Relaxed crystal structures

MoSn2 (I4/mmm), relaxed in r2SCAN:
{"group": "I4/mmm", "cell": {"a": 3.592, "c": 9.046}, "sites": [["Mo", "2a", 0, 0, 0], ["Sn", "4e", 0, 0, 0.3412]]}
